Relaxed structures: amorphous Hf52Ta30Si18 oxide

A learned potential made each cell by melting and quenching, and DFT then relaxed it at 0 K.

A cell of the glass, with its volume free (Hf17O71Si6Ta10), relaxed in r2SCAN+rVV10:
104
Lattice="11.0381 0 0 0 11.0381 0 0 0 11.0381" pbc="T T T"
O 5.915 0.543 0.084
Ta 4.73 4.747 0.235
Ta 10.194 1.171 0.252
O 6.209 5.946 0.27
O 3.966 6.832 0.275
O 9.198 10.545 0.263
Si 2.345 7.223 0.453
O 8.122 1.929 0.574
O 10.372 4.875 0.714
Hf 2.25 1.191 0.975
O 4.551 9.377 1.035
Ta 5.731 7.651 1.099
O 0.478 0.495 1.418
O 6.915 9.175 1.489
Hf 8.911 5.952 1.567
O 3.856 4.078 1.682
Ta 8.675 9.82 1.895
O 10.022 2.327 2.04
O 2.1 7.539 2.003
O 9.318 8.011 2.035
O 3.839 1.096 2.149
O 7.936 4.236 2.184
Hf 5.578 11.021 2.16
O 1.665 2.615 2.537
O 7.086 6.717 2.452
O 7.631 0.279 2.59
Ta 7.849 2.44 2.616
O 4.791 7.196 2.74
O 5.963 2.126 2.776
Si 0.179 2.569 3.175
Hf 3.218 8.525 3.299
O 10.003 10.012 3.309
O 1.909 10.088 3.254
Hf 3.918 2.881 3.468
O 9.891 6.127 3.462
O 4.998 9.778 3.611
O 5.13 4.524 4.039
Ta 6.089 6.078 4.035
Hf 9.551 8.104 4.12
O 0.087 1.295 4.212
O 8.498 2.338 4.32
O 10.701 3.713 4.264
O 7.749 8.843 4.348
O 2.519 4.001 4.558
Ta 0.645 10.452 4.567
O 7.695 5.365 4.803
O 2.743 7.711 4.945
O 3.907 1.673 5.031
Ta 9.602 5.215 5.154
O 0.133 8.666 5.243
Hf 6.051 9.334 5.314
O 5.479 7.277 5.377
Hf 9.859 1.996 5.816
O 1.841 10.925 5.848
O 6.094 0.195 5.881
O 9.342 6.999 5.895
O 9.925 10.893 5.915
O 0.378 5.641 6.113
O 4.087 9.631 6.083
Ta 1.829 4.249 6.197
Hf 3.7 0.489 6.601
O 0.7 2.702 6.569
O 9.277 3.922 6.568
O 3.052 5.738 6.727
O 8.048 1.741 6.837
Hf 3.508 7.83 6.815
Hf 11.011 7.515 7.096
O 3.128 3.26 7.31
O 6.188 4.115 7.411
O 6.336 9.079 7.447
Si 9.919 10.703 7.556
Hf 6.905 0.296 7.665
O 1.772 7.921 7.748
Hf 4.402 4.757 7.83
O 10.309 1.227 7.871
Hf 7.879 3.44 7.987
O 10.976 9.548 7.971
O 4.974 6.855 8.067
O 2.285 0.643 8.167
O 8.521 10.312 8.209
O 5.031 0.436 8.422
O 7.565 6.977 8.464
Si 6.227 7.84 8.515
Hf 0.965 2.064 8.601
O 3.591 9.254 8.647
O 0.865 4.236 8.717
O 10.162 6.784 8.692
O 7.238 1.846 9.184
Hf 1.681 9.783 9.167
O 8.584 4.734 9.292
Si 8.757 6.347 9.372
O 3.833 4.547 9.671
O 0.409 0.403 9.957
O 5.932 8.474 10.019
Hf 4.654 10.181 10.039
O 10.42 2.69 10.153
Ta 0.695 4.301 10.573
O 1.725 8.388 10.569
O 2.904 10.909 10.647
Si 6.752 1.9 10.724
O 1.861 2.734 10.74
O 8.632 6.888 10.876
O 5.873 3.225 10.964
O 1.73 5.789 11.017

A cell of the glass, with its volume free (Hf17O71Si6Ta10), relaxed in r2SCAN+rVV10:
104
Lattice="11.161 0 0 0 11.161 0 0 0 11.161" pbc="T T T"
Ta 2.008 6.508 0.289
O 6.951 0.084 0.39
O 1.486 1.854 0.428
O 8.387 2.85 0.398
O 5.035 8.777 0.396
Hf 0.455 0.26 0.621
O 3.779 5.931 0.557
O 8.631 9.413 0.683
O 0.526 5.683 1.101
Si 8.032 6.508 1.212
O 9.813 0.733 1.267
O 4.013 1.065 1.262
Hf 5.152 10.515 1.254
Si 4.165 2.693 1.377
O 8.464 4.963 1.476
O 5.633 3.214 1.725
O 6.545 6.708 1.702
Hf 4.626 7.388 1.692
O 9.358 7.104 2.002
O 2.506 7.597 1.989
O 1.201 10.279 2.02
Ta 8.389 10.945 2
Hf 7.51 3.226 2.265
Hf 10.337 5.09 2.426
O 3.164 3.212 2.556
O 6.633 10.025 2.64
O 4.189 9.518 2.839
O 7.626 1.324 2.875
Hf 2.124 9.139 3.247
O 9.322 9.884 3.227
O 9.384 3.378 3.255
O 0.819 4.104 3.354
Si 2.026 3.023 3.671
O 5.027 7.28 3.719
O 1.474 1.506 3.834
Hf 9.681 8.021 3.856
O 7.033 4.424 3.985
O 0.589 8.149 4.054
O 10.331 5.961 4.177
O 7.66 7.657 4.201
Hf 5.952 9.072 4.273
O 10.119 1.235 4.496
Si 9.436 2.686 4.747
Hf 6.366 6.209 4.779
Si 0.467 0.835 4.954
O 0.752 10.44 5.048
O 5.524 1.899 5.104
O 2.274 3.531 5.22
Hf 0.57 4.866 5.337
O 2.85 9.104 5.34
O 5.179 10.558 5.387
O 7.993 2.407 5.477
O 4.96 4.873 5.461
O 7.544 9.854 5.545
Ta 6.191 3.495 5.66
O 10.218 3.669 5.728
Hf 6.988 0.587 5.945
O 9.951 8.298 5.873
O 1.397 6.573 6.033
O 5.751 7.759 6.108
Hf 0.827 8.644 6.189
O 3.121 0.942 6.342
O 0.567 1.494 6.466
O 7.396 5.559 6.637
Ta 3.623 10.347 6.558
O 8.925 0.286 6.983
Hf 8.814 9.423 7.075
Hf 2.322 2.597 7.28
O 1.058 4.387 7.304
O 6.119 3.259 7.508
O 3.648 6.987 7.625
Si 5.043 7.794 7.58
O 6.278 0.427 7.737
O 10.772 9.839 7.693
O 2.071 9.939 7.75
Ta 2.072 5.963 7.895
O 4.722 9.369 7.858
O 3.431 4.389 8.018
Hf 10.639 0.809 8.142
O 1.026 7.686 8.124
O 8.638 7.683 8.3
Ta 7.632 6.018 8.419
O 3.854 1.957 8.587
O 6.024 7.094 8.66
O 1.326 1.717 8.824
O 9.282 2.007 8.998
Hf 4.904 3.605 9.108
O 9.011 4.808 9.05
O 7.88 9.964 9.175
Ta 1.034 9.32 9.345
Ta 6.439 0.22 9.621
O 6.623 4.68 9.622
O 1.762 5.667 9.741
O 6.493 2.121 9.783
Ta 8.152 3.241 9.812
O 10.851 10.872 9.892
O 10.65 8.352 10.179
Ta 8.845 8.606 10.235
O 4.724 11.107 10.21
Hf 2.888 1.278 10.258
O 1.997 8.155 10.531
O 2.037 10.631 10.461
O 8.118 6.902 10.767
O 3.903 3.105 10.948

A cell of the glass, with its volume free (Hf17O71Si6Ta10), relaxed in r2SCAN+rVV10:
104
Lattice="11.0743 0 0 0 11.0743 0 0 0 11.0743" pbc="T T T"
Hf 10.649 5.128 0.097
O 5.141 9.851 0.228
O 1.273 3.899 0.274
O 3.847 4.718 0.435
O 1.696 11.009 0.414
O 5.644 1.755 0.543
O 3.433 7.478 0.592
O 6.911 4.767 0.716
O 0.803 6.512 0.773
O 9.462 8.884 0.818
O 3.046 2.222 1.032
Si 2.668 3.792 1.087
Hf 7.714 6.69 1.081
O 8.049 2.132 1.182
O 5.748 7.17 1.216
O 9.847 4.078 1.546
O 9.999 0.37 1.684
Hf 5.627 11.027 1.748
Hf 6.44 3.231 1.912
Ta 1.965 0.741 2.042
Ta 9.69 2.217 2.228
Hf 4.22 6.266 2.212
O 0.654 2.225 2.313
O 3.751 0.083 2.418
Ta 10.319 9.689 2.374
O 2.458 4.488 2.551
O 5.108 4.507 2.844
O 8.26 7.148 2.846
O 0.205 8.111 2.778
O 6.462 9.638 2.781
O 0.928 10.595 3.055
O 5.664 1.584 3.231
O 2.861 7.33 3.216
O 7.443 3.807 3.628
O 8.664 1.408 3.754
O 2.562 2.071 3.791
Ta 1.013 3.732 3.788
O 0.415 5.559 3.777
O 5.502 6.905 3.787
O 9.106 9.672 3.766
O 10.212 3.297 3.907
Ta 1.246 7.212 4.08
Hf 7.115 8.265 4.094
Ta 4.129 1.249 4.345
Hf 6.052 5.082 4.613
O 3.81 10.613 4.832
Hf 8.623 3.04 5.216
Hf 8.608 10.966 5.331
O 7.386 6.385 5.396
O 0.889 8.605 5.382
O 7.202 9.621 5.535
O 1.255 3.8 5.562
O 4.382 4.878 5.634
O 2.185 6.408 5.67
O 9.819 1.658 6.005
O 4.583 2.078 6.026
Hf 2.304 9.862 5.999
O 7.327 1.431 6.134
O 1.637 0.577 6.178
O 6.935 3.904 6.221
O 9.545 4.797 6.257
O 9.276 7.529 6.409
Si 3.307 5.671 6.506
Si 8.523 6.119 6.56
O 10.014 10.211 6.557
O 3.946 9.072 6.78
Ta 6.048 2.405 7.136
Hf 11.07 0.798 7.273
Hf 0.429 4.741 7.303
O 2.564 4.728 7.613
O 4.156 6.606 7.606
Hf 10.557 8.435 7.588
O 0.517 2.707 7.785
O 0.25 6.64 7.799
O 1.331 9.572 7.912
O 7.846 5.816 7.997
Si 4.408 8.206 7.994
O 5.882 1.176 8.547
O 9.399 0.942 8.641
O 5.412 3.702 8.707
O 5.836 8.392 8.722
O 0.911 0.619 9.2
O 9.491 8.932 9.216
O 10.977 4.417 9.309
Hf 3.757 5.016 9.364
O 3.549 8.609 9.367
O 2.99 3.021 9.54
O 7.82 3.051 9.522
O 3.571 0.191 9.577
Hf 7.157 4.945 9.6
Hf 0.939 2.619 9.724
Ta 2.035 10.191 9.677
O 2.279 6.236 9.75
Hf 4.581 1.822 9.927
O 5.447 6.101 9.891
Ta 8.691 1.502 10.196
Si 8.611 9.256 10.522
O 8.834 5.912 10.619
Ta 5.214 8.133 10.591
O 1.275 8.67 10.563
O 8.03 10.781 10.677
O 7.323 8.231 10.771
O 10.331 2.13 10.889
Si 1.938 7.242 10.956

A cell of the glass, with its volume free (Hf17O71Si6Ta10), relaxed in r2SCAN+rVV10:
104
Lattice="11.1608 0 0 0 11.1608 0 0 0 11.1608" pbc="T T T"
O 6.718 0.397 0.028
O 2.039 1.403 0.047
O 4.926 7.111 0.176
O 0.099 3.464 0.33
O 8.026 7.078 0.557
O 10.109 10.386 0.601
Ta 9.428 8.727 1.032
O 2.513 10.027 1.035
Hf 7.214 5.132 1.217
O 7.374 2.759 1.311
Hf 1.782 3.223 1.296
O 10.87 7.635 1.251
Hf 6.077 8.256 1.351
O 2.948 4.865 1.697
Hf 1.221 6.378 1.945
O 7.6 9.508 1.945
O 2.808 7.573 1.952
Si 3.124 9.113 2.218
O 4.719 9.338 2.293
O 8.766 4.984 2.476
O 0.586 4.527 2.643
O 6.654 6.778 2.611
O 4.95 1.815 2.744
O 2.088 2.032 2.798
O 6.22 4.412 2.95
Hf 6.68 2.515 3.228
O 9.478 8.986 3.265
O 9.98 2.242 3.384
Si 8.071 9.831 3.498
O 8.289 0.304 3.602
O 2.324 9.657 3.564
Hf 10.13 4.181 3.693
O 0.619 7.194 3.653
Hf 3.492 2.204 4.077
Hf 7.385 5.71 4.186
Si 9.682 0.954 4.329
Hf 0.172 8.972 4.281
O 10.826 11.004 4.454
O 7.989 3.75 4.702
O 9.371 6.075 4.687
O 7.122 9.379 4.722
O 5.536 2.62 4.99
O 4.376 8.286 5.017
O 2.361 3.687 5.115
O 3.239 0.598 5.17
Ta 3.193 9.759 5.358
O 9.067 1.508 5.745
O 10.68 3.657 5.723
O 6.919 6.959 5.679
O 1.599 8.786 5.779
O 10.377 8.484 6.002
O 4.96 4.962 6.072
Ta 5.961 8.55 6.123
O 4.939 10.315 6.219
Si 5.42 3.418 6.379
Ta 9.794 6.67 6.494
Ta 8.738 3.207 6.6
Ta 1.27 3.99 6.564
O 0.247 5.841 6.911
O 8.766 5.088 7.02
O 4.256 2.662 7.149
O 6.802 3.405 7.249
O 2.593 10.35 7.23
Hf 4.014 0.703 7.308
O 2.573 5.397 7.303
Si 4.176 5.697 7.328
O 4.682 7.254 7.344
O 1.748 2.34 7.387
Hf 0.691 9.515 7.553
O 8.881 7.489 7.947
O 10.508 10.807 7.915
O 6.295 9.028 8.008
O 5.671 0.538 8.34
O 9.283 2.814 8.291
O 0.588 7.919 8.609
O 4.71 4.921 8.654
O 0.764 4.101 8.769
O 3.136 1.031 9.11
Hf 1.249 6.186 9.069
O 8.297 10.902 9.101
Hf 6.498 4.369 9.322
O 6.795 6.493 9.277
Ta 1.811 2.454 9.395
Hf 5.035 7.871 9.377
O 0.084 1.761 9.546
O 3.226 6.82 9.467
Ta 6.582 10.579 9.494
O 10.284 5.78 9.66
Ta 8.682 6.843 9.729
O 1.049 10.279 9.711
Hf 10.14 0.083 9.829
O 4.067 9.728 9.783
O 6.732 2.541 9.876
Hf 10.069 3.633 9.989
O 9.326 8.56 10.245
O 2.821 3.691 10.476
O 8.251 4.724 10.504
Ta 2.616 10.793 10.499
O 6.42 8.962 10.594
O 9.07 1.767 10.755
Si 7.478 1.84 11.112
Hf 3.66 5.499 11.086
O 1.512 6.003 11.062
O 5.605 4.65 11.158

A cell of the glass, with its volume free (Hf17O71Si6Ta10), relaxed in r2SCAN+rVV10:
104
Lattice="11.3188 0 0 0 11.3188 0 0 0 11.3188" pbc="T T T"
O 4.632 0.508 0.296
O 1.691 0.592 0.374
Ta 6.624 0.697 0.411
Si 0.093 0.695 0.587
Ta 3.079 1.798 0.584
Hf 9.27 3.024 0.664
O 9.662 4.926 0.686
O 6.382 6.861 0.668
O 11 2.199 0.944
O 3.161 9.24 1.124
O 6.177 9.972 1.054
Hf 10.456 8.985 1.196
O 7.421 2.311 1.262
O 2.491 3.168 1.62
Ta 4.375 10.397 1.815
O 10.832 11.088 1.777
O 11.104 7.29 1.987
Si 6.911 6.76 2.203
Ta 10.239 5.701 2.291
O 6.254 0.541 2.394
O 3.478 0.697 2.446
O 8.488 6.679 2.363
O 0.519 4.701 2.5
O 9.092 9.48 2.767
O 6.227 5.449 2.868
O 9.174 3.106 3.019
O 6.417 8.087 3.019
Hf 7.222 10.071 3.012
O 3.814 4.539 3.196
Hf 7.363 2.018 3.394
O 0.402 9.47 3.521
Ta 1.983 4.015 3.552
O 4.698 9.841 3.594
O 8.392 0.382 3.674
Hf 10.291 10.968 3.815
Si 5.019 5.282 3.954
O 2.097 2.245 4.059
O 9.647 5.318 4.142
O 1.634 6.987 4.051
O 4.444 6.77 4.371
Si 0.634 8.175 4.438
O 5.649 1.746 4.506
Hf 3.615 1.073 4.552
O 10.642 1.474 4.76
Ta 9.736 3.468 4.945
O 0.354 3.966 4.893
Ta 5.573 8.41 4.94
O 6.845 9.797 4.965
O 10.484 7.759 5.109
O 5.649 4.519 5.209
O 7.922 2.732 5.252
O 2.562 4.759 5.386
O 6.871 7.16 5.51
Hf 8.782 6.614 5.578
O 2.565 11.149 5.639
Hf 2.808 6.819 5.779
O 10.332 10.437 5.78
O 1.34 8.588 5.937
O 3.88 2.272 6.135
O 4.075 8.682 6.126
Hf 5.904 2.875 6.249
O 8.992 4.825 6.422
Hf 0.017 0.904 6.67
O 10.538 2.989 6.802
Hf 1.101 4.067 6.813
O 1.193 6.213 6.922
Hf 10.773 8.894 7.019
O 4.14 6.243 7.182
O 9.093 7.658 7.2
Hf 2.617 9.888 7.23
O 1.581 2.127 7.377
O 0.703 10.481 7.642
O 5.497 1.297 7.713
O 7.472 2.841 7.897
O 4.848 3.703 7.944
O 9.956 0.964 8.035
Hf 3.505 1.845 8.173
Si 4.125 5.091 8.285
Hf 9.287 3.89 8.398
O 2.534 4.706 8.501
O 3.306 11.225 8.467
O 11.301 4.695 8.604
O 2.185 8.236 8.586
O 7.534 0.203 8.725
Si 6.742 1.6 8.696
O 9.565 9.567 8.664
Ta 1.12 6.27 8.89
O 10.998 7.46 8.853
O 8.706 5.562 9.218
O 6.964 7.899 9.202
Hf 8.961 7.518 9.331
Ta 9.29 11.23 9.405
O 4.823 5.7 9.648
O 3.273 2.396 10.143
O 9.173 2.738 10.052
O 6.322 1.887 10.234
Ta 5.656 7.251 10.292
O 4.383 8.526 10.289
O 10.788 0.216 10.515
O 1.837 6.609 10.625
Hf 2.315 8.519 10.655
O 9.248 8.285 11.154
O 8.264 11.298 11.218
O 0.65 9.254 11.294
